Relaxed structures: In2S5

One point defect at a time was put into In2S5: S vacancy (site 3 of 5); S interstitial. The perfect cell has 28 atoms. Its lattice was held, and the atoms relaxed.

In2S5 (Cc), relaxed in r2SCAN:
{"group": "Cc", "cell": {"a": 4.026, "b": 15.26, "c": 11.202, "beta": 94.42}, "sites": [["In", "4a", 0.0489, 0.3769, 0.7135], ["In", "4a", 0.4999, 0.4907, 0.4803], ["S", "4a", 0.0498, 0.0233, 0.2359], ["S", "4a", 0.1183, 0.3151, 0.1118], ["S", "4a", 0.3795, 0.3509, 0.966], ["S", "4a", 0.4474, 0.2785, 0.2514], ["S", "4a", 0.4964, 0.1062, 0.9828]]}

In2S5 (Cc), relaxed in PBEsol:
{"group": "Cc", "cell": {"a": 3.954, "b": 15.009, "c": 11.091, "beta": 94.33}, "sites": [["In", "4a", 0.0003, 0.0129, 0.0223], ["In", "4a", 0.4486, 0.1234, 0.7829], ["S", "4a", 0.0027, 0.3868, 0.5165], ["S", "4a", 0.0516, 0.2183, 0.2473], ["S", "4a", 0.1184, 0.1485, 0.5358], ["S", "4a", 0.3909, 0.1834, 0.3885], ["S", "4a", 0.4474, 0.4805, 0.265]]}

In2S5 (started in Cc), relaxed in HSE06 (doubtful: this method may have relaxed the cell to another structure than the given one):
28
Lattice="-2.0251 7.6976 0.0548 8.1006 0 -0.2193 -2.8408 0 -11.6794" pbc="T T T"
In 5.147 0.134 -11.704
In 1.097 0.134 -11.595
S 1.637 4.883 -10.622
S -2.413 4.883 -10.512
In 3.184 2.017 -9.457
In -0.866 2.017 -9.347
S 5.205 0.553 -9.151
S 2.861 4.392 -9.052
S 1.154 0.553 -9.041
S -1.189 4.392 -8.942
S 4.218 2.212 -6.395
S 0.168 2.212 -6.285
S 4.52 6.143 -6.163
S 0.469 6.143 -6.053
In 2.518 7.564 -5.753
In -1.532 7.564 -5.643
S 3.057 2.814 -4.781
S -0.994 2.814 -4.671
In 4.606 5.679 -3.619
In 0.556 5.679 -3.509
S 4.281 3.305 -3.211
S 2.576 7.144 -3.204
S 0.231 3.305 -3.102
S -1.474 7.144 -3.094
S 5.64 5.486 -0.556
S 1.59 5.486 -0.446
S 5.939 1.554 -0.322
S 1.888 1.554 -0.212

A neutral S vacancy (site 3 of 5) in In2S5 (Cc), 28-atom cell, relaxed in r2SCAN:
27
Lattice="-2.0129 7.6299 -0.0033 8.0515 0 0.0131 -3.1451 0 -11.1738" pbc="T T T"
In 2.964 7.407 -11.055
S 2.241 5.025 -10.919
S -2.794 4.802 -9.841
In 2.994 2.121 -8.945
S 2.071 4.425 -8.95
In -1.056 1.963 -8.783
S 0.983 0.484 -8.508
S 4.908 0.534 -8.394
S -1.502 4.321 -8.328
In -1.574 7.475 -6.006
S -0.023 2.27 -5.894
S 3.859 2.352 -5.907
S 4.391 6.095 -5.766
In 2.358 7.581 -5.661
S 0.373 6.013 -5.65
S -1.247 2.773 -4.286
S 2.733 2.87 -4.237
In 4.402 5.74 -3.245
In 0.344 5.683 -3.052
S 2.356 7.225 -2.912
S -0.074 3.293 -2.692
S 3.987 3.4 -2.691
S -1.695 7.09 -2.575
S 1.548 5.27 -0.313
S 6.158 1.388 -0.222
In 4.079 0.053 -0.142
S 1.991 1.431 -0.118

A neutral S vacancy (site 3 of 5) in In2S5 (Cc), 28-atom cell, relaxed in PBEsol:
27
Lattice="-1.9772 7.5044 -0.0041 7.9088 0 0.0166 -3.0942 0 -11.0661" pbc="T T T"
In -4.986 7.333 -10.99
S 2.234 4.939 -10.891
S -2.817 4.729 -9.738
S 1.96 4.395 -8.926
In 2.962 2.117 -8.808
In -1.015 1.945 -8.655
S 0.994 0.441 -8.417
S 4.841 0.476 -8.304
S -1.523 4.291 -8.21
S 3.783 2.316 -5.875
In -1.543 7.294 -5.923
S -0.011 2.216 -5.838
S 4.305 5.896 -5.712
S 0.382 5.808 -5.593
In 2.312 7.417 -5.641
S -1.262 2.714 -4.239
S 2.629 2.814 -4.203
In 4.324 5.645 -3.181
In 0.363 5.582 -2.984
S 2.324 7.169 -2.879
S 3.9 3.306 -2.652
S -0.075 3.197 -2.641
S -1.644 7.04 -2.594
S 1.518 5.175 -0.308
S 6.066 1.452 -0.222
In 4.019 0.082 -0.132
S 1.969 1.501 -0.115

A neutral S vacancy (site 3 of 5) in In2S5 (Cc), 28-atom cell, relaxed in HSE06 (doubtful: this method may have relaxed the cell to another structure than the given one):
27
Lattice="-2.0251 7.6976 0.0548 8.1006 0 -0.2193 -2.8408 0 -11.6794" pbc="T T T"
In 3.226 7.43 -11.58
In -0.864 7.689 -11.52
S 2.549 5.058 -11.439
S -2.432 4.836 -10.442
In 3.304 2.119 -9.617
S 2.623 4.463 -9.457
In -0.852 2.02 -9.351
S 5.225 0.623 -9.064
S 1.216 0.598 -8.958
S -1.109 4.395 -8.942
S 4.087 2.266 -6.358
S 0.15 2.385 -6.288
In -1.55 7.665 -6.301
S 4.478 6.311 -6.105
S 0.333 6.192 -5.813
In 2.391 7.65 -5.626
S 2.962 2.9 -4.729
S -1.033 2.829 -4.647
In 4.559 5.757 -3.612
S 4.234 3.384 -3.191
In 0.346 5.746 -3.213
S 0.167 3.303 -3.06
S 2.469 7.141 -3.12
S -1.664 7.028 -2.463
S 1.593 5.346 -0.396
S 6.058 1.276 -0.338
S 1.922 1.34 -0.128

A neutral S interstitial in In2S5 (Cc), 28-atom cell, relaxed in r2SCAN:
29
Lattice="-2.0129 7.6299 -0.0033 8.0515 0 0.0131 -3.1451 0 -11.1738" pbc="T T T"
S 1.173 4.768 -10.05
S -2.848 4.702 -9.771
In -1.074 1.84 -8.886
In 2.882 1.882 -8.785
S 0.889 0.29 -8.529
S 4.928 0.37 -8.537
S 2.266 4.227 -8.414
S -1.497 4.168 -8.316
S 3.867 2.444 -6.151
S 0.152 2.207 -6.115
In 4.711 0.101 -5.808
S 4.529 5.966 -5.822
S 0.663 6.161 -5.791
In -1.492 7.408 -5.677
S -1.049 2.915 -4.55
S 2.703 2.956 -4.482
S 5.982 1.295 -3.803
In 0.569 5.663 -3.29
In 4.559 5.693 -3.233
S -1.436 7.13 -2.988
S 0.029 3.315 -2.833
S 3.83 3.401 -2.841
S 2.494 7.03 -2.659
S 5.626 5.293 -0.416
S 1.369 5.228 -0.285
S 2.042 1.513 -0.245
S 6.032 1.515 -0.165
In 0.025 0.068 -0.132
In 2.042 7.597 -0.074

A neutral S interstitial in In2S5 (Cc), 28-atom cell, relaxed in PBEsol:
29
Lattice="-1.9772 7.5044 -0.0041 7.9088 0 0.0166 -3.0942 0 -11.0661" pbc="T T T"
S 1.114 4.716 -9.947
S -2.86 4.629 -9.701
In -1.059 1.814 -8.765
In 2.847 1.853 -8.671
S 4.851 0.301 -8.461
S 0.884 0.235 -8.438
S 2.212 4.191 -8.302
S -1.483 4.152 -8.247
S 0.168 2.182 -6.096
S 3.803 2.414 -6.101
In 4.638 0.053 -5.776
S 4.466 5.766 -5.753
S 0.663 5.983 -5.712
In -1.466 7.259 -5.649
S -1.058 2.895 -4.547
S 2.584 2.916 -4.454
S 5.8 1.233 -3.753
In 4.533 5.541 -3.166
In 0.577 5.581 -3.192
S -1.403 7.087 -2.95
S 0.003 3.23 -2.808
S 3.695 3.287 -2.783
S 2.526 6.942 -2.598
S 5.56 5.195 -0.411
S 1.343 5.145 -0.321
In 0.038 0.108 -0.204
S 2.025 1.585 -0.24
S 5.934 1.579 -0.165
In 3.989 0.004 -0.055

A neutral S interstitial in In2S5 (Cc), 28-atom cell, relaxed in HSE06 (doubtful: this method may have relaxed the cell to another structure than the given one):
29
Lattice="-2.0251 7.6976 0.0548 8.1006 0 -0.2193 -2.8408 0 -11.6794" pbc="T T T"
In 5.126 0.029 -11.681
In -0.917 7.675 -11.642
S 1.552 4.807 -10.684
S -2.494 4.773 -10.346
In -0.85 1.917 -9.421
In 3.112 1.947 -9.433
S 1.125 0.43 -9.062
S 5.183 0.506 -9.121
S 2.679 4.31 -9.053
S -1.155 4.256 -8.872
S 4.165 2.5 -6.635
S 0.171 2.098 -6.392
S 4.604 6.103 -6.192
In 4.855 0.181 -6.109
S 0.757 6.367 -6.043
In -1.437 7.477 -5.578
S 2.961 2.97 -5.007
S -0.896 2.849 -4.77
S 6.216 1.27 -4.132
In 0.77 5.659 -3.587
In 4.607 5.742 -3.606
S 4.034 3.401 -3.321
S 0.358 3.256 -3.198
S -1.31 6.964 -3.098
S 2.624 7.013 -2.794
S 5.666 5.384 -0.547
S 5.936 1.466 -0.285
S 1.42 5.318 -0.337
S 1.872 1.429 -0.244
